Relaxed structures from a DFT study of the reaction CH3CO* → CH3C* + O* on Rh(111) precovered with 6.0 CH3C per nm²

They can include metastable forms and reference structures, such as a clean host or a free molecule. Learned potentials proposed many of the starting structures, and made any amorphous part.

A slab (C12H18Rh64), relaxed in rev-vdW-DF2 with the first 32 atoms held:
94
Lattice="10.7803 0 0 -5.3901 9.336 0 0 0 22.5" pbc="T T F"
Rh 0 1.556 6
Rh 2.695 1.556 6
Rh 5.39 1.556 6
Rh 8.085 1.556 6
Rh -1.347 3.89 6
Rh 1.347 3.89 6
Rh 4.043 3.89 6
Rh 6.738 3.89 6
Rh -2.695 6.224 6
Rh 0 6.224 6
Rh 2.695 6.224 6
Rh 5.39 6.224 6
Rh -4.043 8.558 6
Rh -1.348 8.558 6
Rh 1.348 8.558 6
Rh 4.043 8.558 6
Rh 1.347 0.778 8.2
Rh 4.043 0.778 8.2
Rh 6.738 0.778 8.2
Rh 9.433 0.778 8.2
Rh 0 3.112 8.2
Rh 2.695 3.112 8.2
Rh 5.39 3.112 8.2
Rh 8.085 3.112 8.2
Rh -1.347 5.446 8.2
Rh 1.347 5.446 8.2
Rh 4.043 5.446 8.2
Rh 6.738 5.446 8.2
Rh -2.695 7.78 8.2
Rh 0 7.78 8.2
Rh 2.695 7.78 8.2
Rh 5.39 7.78 8.2
Rh 10.773 0.001 10.349
Rh -2.697 4.671 10.342
Rh -1.342 2.328 10.374
Rh 1.351 2.332 10.35
Rh 4.033 2.329 10.354
Rh 6.733 2.336 10.356
Rh 0.01 4.667 10.353
Rh 2.682 4.673 10.391
Rh 5.381 4.669 10.372
Rh -4.035 7.007 10.365
Rh -1.333 6.996 10.394
Rh 1.341 7.004 10.363
Rh 4.046 6.998 10.38
Rh -2.688 9.333 10.388
Rh -0.013 9.328 10.367
Rh 2.7 9.332 10.362
Rh 8.023 1.572 12.536
Rh 6.794 3.902 12.534
Rh 0.008 1.554 12.604
Rh 2.695 1.605 12.62
Rh 5.399 1.554 12.614
Rh -1.405 3.878 12.606
Rh 1.286 3.852 12.6
Rh -2.76 6.236 12.628
Rh 5.351 6.166 12.635
Rh 1.342 8.594 12.602
Rh 4.037 8.592 12.618
Rh 4.036 3.902 12.714
Rh 2.707 6.252 12.741
Rh -1.397 8.537 12.65
Rh -4.051 8.555 12.709
Rh 0.018 6.211 12.76
C 10.715 0.052 13.88
C 4.055 2.265 13.884
C -0.059 4.527 13.877
C 1.355 7.152 13.935
C -2.692 7.729 13.926
C 4.079 5.465 13.97
C 10.617 0.166 15.364
C 4.059 2.116 15.368
C -0.072 4.302 15.352
C 4.22 5.521 15.449
C 1.367 7.417 15.403
C -2.643 7.625 15.411
H 9.673 0.664 15.648
H 4.105 1.05 15.641
H -0.395 3.27 15.567
H -1.721 7.112 15.733
H 0.443 7.939 15.704
H 2.22 8.066 15.664
H 0.677 0.758 15.766
H 3.145 2.552 15.811
H 4.936 2.617 15.81
H 0.934 4.438 15.787
H 5.169 5.054 15.766
H 4.212 6.565 15.803
H -3.504 7.046 15.788
H 5.254 8.508 15.842
H -0.77 4.991 15.858
H 3.393 4.988 15.95
H -2.667 8.622 15.884
H 1.449 6.491 15.994
